Relaxed point defects in CdIn4As4S (R3m)

Each is one defect in a periodic cell, named by the atoms that it adds and removes. Nearby atoms may have rearranged, and its site needn't be the most stable one. Unless it was free, the lattice is the bulk crystal's, which may come from another functional.

One interstitial P atom (As28Cd7In28PS7, charge -3), relaxed in r2SCAN+rVV10:
71
Lattice="-8.5509 -7.4053 0 2.1377 -11.1079 0 0 -2.4684 17.4208" pbc="T T T"
Cd -0.367 -7.227 0.012
Cd -2.303 -3.513 0.045
Cd -4.289 -15.289 0.093
Cd -6.295 -11.981 0.104
Cd -2.136 -10.989 0.074
Cd -4.689 -7.469 0.198
S -6.241 -9.503 0.749
S -6.596 -14.536 0.929
S -0.02 -12.243 0.923
S -2.308 -8.573 0.946
S -0.296 -4.759 0.916
S -3.881 -12.57 0.964
S -4.104 -4.976 1.027
P -5.05 -17.52 1.418
In -6.271 -16.045 3.088
In -6.528 -8.322 3.064
In 0.014 -12.295 3.435
In -4.275 -12.246 3.397
In 0.036 -4.878 3.383
In -2.165 -8.614 3.464
In -4.321 -4.907 3.53
As -6.379 -13.6 4.242
As 0.085 -9.781 4.173
As -4.408 -9.736 4.192
As 0.082 -2.381 4.206
As -2.128 -13.506 4.321
As -2.099 -6.125 4.303
As -4.256 -17.177 4.582
In -4.271 -9.804 6.827
In 0.066 -9.807 6.824
In 0.065 -2.388 6.843
In -6.359 -13.519 6.861
In -2.086 -13.512 6.943
In -2.088 -6.132 6.924
In -4.163 -17.156 7.127
As -6.367 -18.464 7.807
As -6.372 -11.066 7.794
As -2.096 -11.023 7.769
As 0.069 -7.375 7.798
As -2.061 -3.653 7.797
As -4.23 -14.678 7.927
As -4.186 -7.396 7.887
In -6.439 -18.557 10.423
In -6.41 -11.127 10.434
In -2.156 -11.107 10.429
In 0.007 -7.453 10.433
In -2.126 -3.728 10.441
In -4.284 -14.764 10.542
In -4.259 -7.43 10.502
As -6.403 -16.105 11.325
As -2.136 -16.059 11.35
As -0.02 -12.376 11.334
As -6.421 -8.673 11.323
As 0.017 -4.996 11.312
As -4.279 -12.314 11.43
As -2.124 -8.669 11.381
In -6.452 -16.171 13.973
In -2.195 -16.129 14.006
In -0.069 -12.443 13.995
In -6.457 -8.733 13.975
In -2.215 -8.735 14.035
In -0.014 -5.089 13.967
In -4.369 -12.403 14.107
As -0.063 -9.977 14.849
As -0.043 -2.618 14.783
As -4.305 -17.402 14.894
As -6.455 -13.766 14.926
As -2.192 -13.66 14.884
As -2.183 -6.25 14.863
As -4.349 -9.938 14.979
Cd -8.363 -10.446 17.346

One interstitial P atom (As28Cd7In28PS7, charge -1), relaxed in r2SCAN+rVV10:
71
Lattice="-8.5509 -7.4053 0 2.1377 -11.1079 0 0 -2.4684 17.4208" pbc="T T T"
Cd -8.433 -7.357 0.026
Cd -4.422 -7.437 0.005
Cd -0.248 -7.38 0.04
Cd -2.073 -3.629 0.011
Cd -6.335 -11.337 0.057
S 0.064 -12.314 0.929
S -3.982 -12.064 0.881
S -6.438 -8.761 0.905
S -4.128 -4.976 0.903
S -0.049 -4.912 0.92
S -5.826 -14.506 0.983
S -2.331 -8.582 0.972
P 1.556 -8.866 1.075
In -4.358 -12.483 3.31
In -0.066 -12.4 3.429
In -6.453 -8.692 3.407
In -4.347 -4.985 3.402
In -0.048 -5.011 3.42
In -6.641 -16.22 3.522
In -2.255 -8.717 3.468
As -6.489 -6.223 4.244
As -6.478 -13.693 4.282
As -2.203 -13.648 4.264
As -4.368 -10.015 4.281
As -2.201 -6.235 4.28
As -0.043 -2.531 4.257
As -0.196 -10.011 4.452
In -4.304 -17.302 6.885
In -6.467 -13.597 6.901
In -2.193 -13.61 6.913
In -4.334 -9.917 6.913
In -2.169 -6.202 6.919
In -0.025 -2.485 6.893
In -0.104 -9.94 7.057
As -6.43 -18.542 7.793
As -4.323 -14.85 7.793
As -6.457 -11.148 7.815
As -4.305 -7.447 7.78
As -0.033 -7.443 7.826
As -2.155 -3.723 7.76
As -2.233 -11.181 7.883
In -6.398 -18.513 10.429
In -4.293 -14.825 10.435
In -6.412 -11.126 10.45
In -4.268 -7.415 10.422
In -2.095 -3.689 10.396
In -2.167 -11.146 10.514
In 0.001 -7.423 10.462
As -2.095 -16.035 11.224
As -6.406 -16.07 11.347
As 0.03 -12.352 11.311
As -6.394 -8.658 11.295
As -2.139 -8.661 11.324
As 0.012 -4.96 11.325
As -4.294 -12.386 11.37
In -2.04 -16.004 13.849
In -6.359 -8.656 13.933
In -6.368 -16.038 14.014
In -4.241 -12.357 14.02
In 0.072 -12.308 13.959
In -2.095 -8.624 13.968
In 0.048 -4.928 13.974
As -4.145 -17.268 14.689
As -2.048 -13.571 14.81
As -4.227 -9.879 14.838
As -2.093 -6.158 14.83
As 0.067 -2.472 14.834
As -6.376 -13.589 14.885
As 0.034 -9.859 14.862
Cd -3.694 -17.022 17.205
Cd -1.896 -13.387 17.399

One interstitial P atom (As28Cd7In28PS7, charge +1), loosely relaxed in r2SCAN+rVV10:
71
Lattice="-8.5509 -7.4053 0 2.1377 -11.1079 0 0 -2.4684 17.4208" pbc="T T T"
Cd -2.219 -11.064 0.01
Cd -4.352 -14.806 0.076
Cd -6.486 -11.064 0.09
Cd -4.316 -7.37 0.056
Cd -0.036 -7.367 0.092
Cd 2.064 -11.127 0.223
Cd -2.208 -3.665 0.275
S -4.326 -12.34 0.911
S -2.173 -8.603 0.908
S -6.486 -16.044 0.961
S -0.102 -12.303 0.995
S -6.448 -8.613 0.957
S -4.362 -4.926 0.979
S -0.04 -4.894 0.965
In -4.284 -12.338 3.426
In -2.144 -8.587 3.414
In -6.449 -16.037 3.468
In -0.052 -12.335 3.493
In -6.446 -8.63 3.483
In -4.317 -4.924 3.488
In -0.021 -4.904 3.484
As -4.257 -9.858 4.221
As -4.307 -17.278 4.319
As -6.417 -13.57 4.273
As -2.167 -13.579 4.349
As -0.033 -9.87 4.281
As -2.155 -6.145 4.317
As -0.036 -2.454 4.335
In -4.198 -9.819 6.848
In -6.385 -13.565 6.916
In -0.004 -9.893 6.908
In -4.281 -17.276 6.962
In -2.11 -13.578 7.004
In -2.148 -6.098 6.974
In -0.051 -2.476 6.992
As -6.34 -11.061 7.636
As 0.011 -7.421 7.692
As -6.414 -18.516 7.819
As -4.265 -14.812 7.829
As -2.124 -11.097 7.831
As -4.26 -7.397 7.814
As -2.141 -3.696 7.993
In -6.194 -11.042 10.224
In 0.067 -7.49 10.293
In -6.382 -18.528 10.45
In -4.227 -14.791 10.461
In -2.075 -11.081 10.476
In -4.264 -7.395 10.455
In -2.085 -3.742 10.743
As 0.244 -4.975 10.916
As -6.366 -16.057 11.308
As -4.2 -12.324 11.339
As -6.385 -8.687 11.304
As -2.082 -8.584 11.314
As -2.158 -16.09 11.432
As 0.052 -12.318 11.404
In 0.618 -5.21 13.449
In -6.477 -16.058 13.933
In -6.539 -8.907 13.926
In -2.189 -8.405 13.94
In -4.1 -12.228 13.99
In -0.084 -12.103 14.03
P -1.548 -4.198 14.005
In -2.556 -16.163 14.065
As -2.097 -13.649 14.838
As -4.594 -17.545 14.914
As -6.141 -13.618 14.915
As -4.254 -9.772 14.873
As -0.109 -9.668 14.923
As -0.262 -2.517 15.029
As -2.461 -6.03 15.106

One interstitial P atom (As28Cd7In28PS7, charge -2, atomic moments summing to 0.6 μB), relaxed in r2SCAN+rVV10:
71
Lattice="-8.5509 -7.4053 0 2.1377 -11.1079 0 0 -2.4684 17.4208" pbc="T T T"
Cd -2.191 -3.568 0.018
Cd -4.216 -15.143 0.094
Cd -6.315 -11.819 0.089
Cd -2.158 -11.027 0.054
Cd -4.617 -7.417 0.132
S -6.305 -9.274 0.795
S -0.058 -12.29 0.929
S -2.316 -8.608 0.944
S -0.185 -4.827 0.927
S -6.626 -14.715 1.005
S -3.997 -12.53 0.965
S -4.063 -4.971 1.001
P -5.11 -17.375 1.345
In -6.347 -16.073 3.196
In -6.507 -8.375 3.157
In -4.294 -12.282 3.438
In 0.004 -12.329 3.44
In 0.058 -4.909 3.419
In -2.171 -8.625 3.457
In -4.277 -4.914 3.501
As -4.389 -9.774 4.218
As 0.043 -9.83 4.204
As 0.066 -2.407 4.224
As -6.381 -13.622 4.307
As -2.137 -13.535 4.319
As -2.09 -6.145 4.307
As -4.24 -17.194 4.512
In -6.366 -13.531 6.92
In -2.097 -13.546 6.948
In -4.265 -9.834 6.855
In 0.053 -9.831 6.853
In -2.089 -6.15 6.936
In 0.053 -2.411 6.867
In -4.163 -17.235 7.087
As -6.372 -18.484 7.81
As -6.377 -11.072 7.813
As -2.1 -11.06 7.772
As 0.059 -7.398 7.809
As -2.07 -3.676 7.797
As -4.231 -14.749 7.891
As -4.181 -7.422 7.886
In -6.432 -18.544 10.436
In -2.158 -11.114 10.426
In 0.009 -7.456 10.442
In -2.122 -3.728 10.443
In -4.277 -14.79 10.512
In -6.407 -11.118 10.452
In -4.259 -7.43 10.506
As -6.399 -16.094 11.34
As -2.128 -16.061 11.343
As -0.018 -12.373 11.313
As -6.419 -8.662 11.332
As 0.021 -4.995 11.305
As -4.276 -12.336 11.397
As -2.124 -8.675 11.365
In -6.435 -16.132 13.989
In -2.181 -16.106 13.995
In -0.066 -12.412 13.962
In -6.453 -8.699 13.981
In -2.2 -8.715 14.009
In -0.015 -5.061 13.952
In -4.341 -12.389 14.065
As -0.049 -2.587 14.745
As -0.05 -9.953 14.832
As -2.169 -6.236 14.844
As -4.29 -17.366 14.897
As -6.442 -13.708 14.92
As -2.177 -13.64 14.871
As -4.333 -9.923 14.932
Cd 0.044 -2.856 17.313
Cd -0.356 -9.779 17.408

One interstitial P atom (As28Cd7In28PS7, atomic moments summing to 0.6 μB), loosely relaxed in r2SCAN+rVV10:
71
Lattice="-8.5509 -7.4053 0 2.1377 -11.1079 0 0 -2.4684 17.4208" pbc="T T T"
Cd -6.318 -11.198 0.032
Cd -0.295 -7.368 0.037
S 0.019 -12.374 0.912
S -4.068 -12.173 0.898
S -6.404 -8.724 0.916
S -4.076 -4.987 0.911
S 0.028 -4.93 0.912
P 1.474 -8.996 1.045
S -2.333 -8.632 0.961
S -5.826 -14.754 1.07
In -4.31 -12.386 3.378
In -0.049 -12.399 3.409
In -6.455 -8.669 3.416
In -4.324 -4.957 3.406
In -0.045 -4.97 3.412
In -2.238 -8.672 3.458
In -6.583 -16.109 3.593
As -4.334 -17.306 4.236
As -6.454 -13.599 4.307
As -2.185 -13.622 4.279
As -4.347 -9.941 4.304
As -2.182 -6.204 4.282
As -0.032 -2.507 4.266
As -0.156 -9.978 4.381
In -4.311 -17.296 6.889
In -6.458 -13.576 6.937
In -2.186 -13.61 6.93
In -4.327 -9.895 6.938
In -2.165 -6.194 6.925
In -0.032 -2.483 6.909
In -0.079 -9.925 7.022
As -6.431 -18.539 7.797
As -4.321 -14.847 7.795
As -6.452 -11.126 7.823
As -4.304 -7.427 7.783
As -0.029 -7.439 7.812
As -2.157 -3.723 7.772
As -2.214 -11.165 7.853
In -6.411 -18.515 10.443
In -4.306 -14.836 10.442
In -4.276 -7.413 10.429
In -2.118 -3.696 10.41
In -6.418 -11.12 10.46
In -2.166 -11.146 10.492
In -0.002 -7.426 10.451
As -2.115 -16.043 11.24
As -4.293 -12.386 11.339
As 0.017 -12.359 11.311
As -6.403 -8.653 11.302
As -2.141 -8.665 11.305
As 0.002 -4.962 11.306
As -6.419 -16.07 11.354
In -2.059 -16.009 13.862
In -6.366 -8.651 13.942
In -2.1 -8.63 13.947
In 0.038 -4.932 13.942
In -6.388 -16.034 14.017
In -4.241 -12.355 13.981
In 0.047 -12.319 13.954
As -4.175 -17.266 14.724
As -2.071 -13.577 14.815
As -4.229 -9.881 14.816
As -2.096 -6.167 14.807
As 0.049 -2.476 14.819
As -6.378 -13.578 14.86
As 0.024 -9.874 14.87
Cd -3.668 -17.075 17.231
Cd -1.985 -13.467 17.404
Cd -8.472 -9.958 17.418
Cd -4.376 -9.882 17.395
Cd -2.016 -6.147 17.399
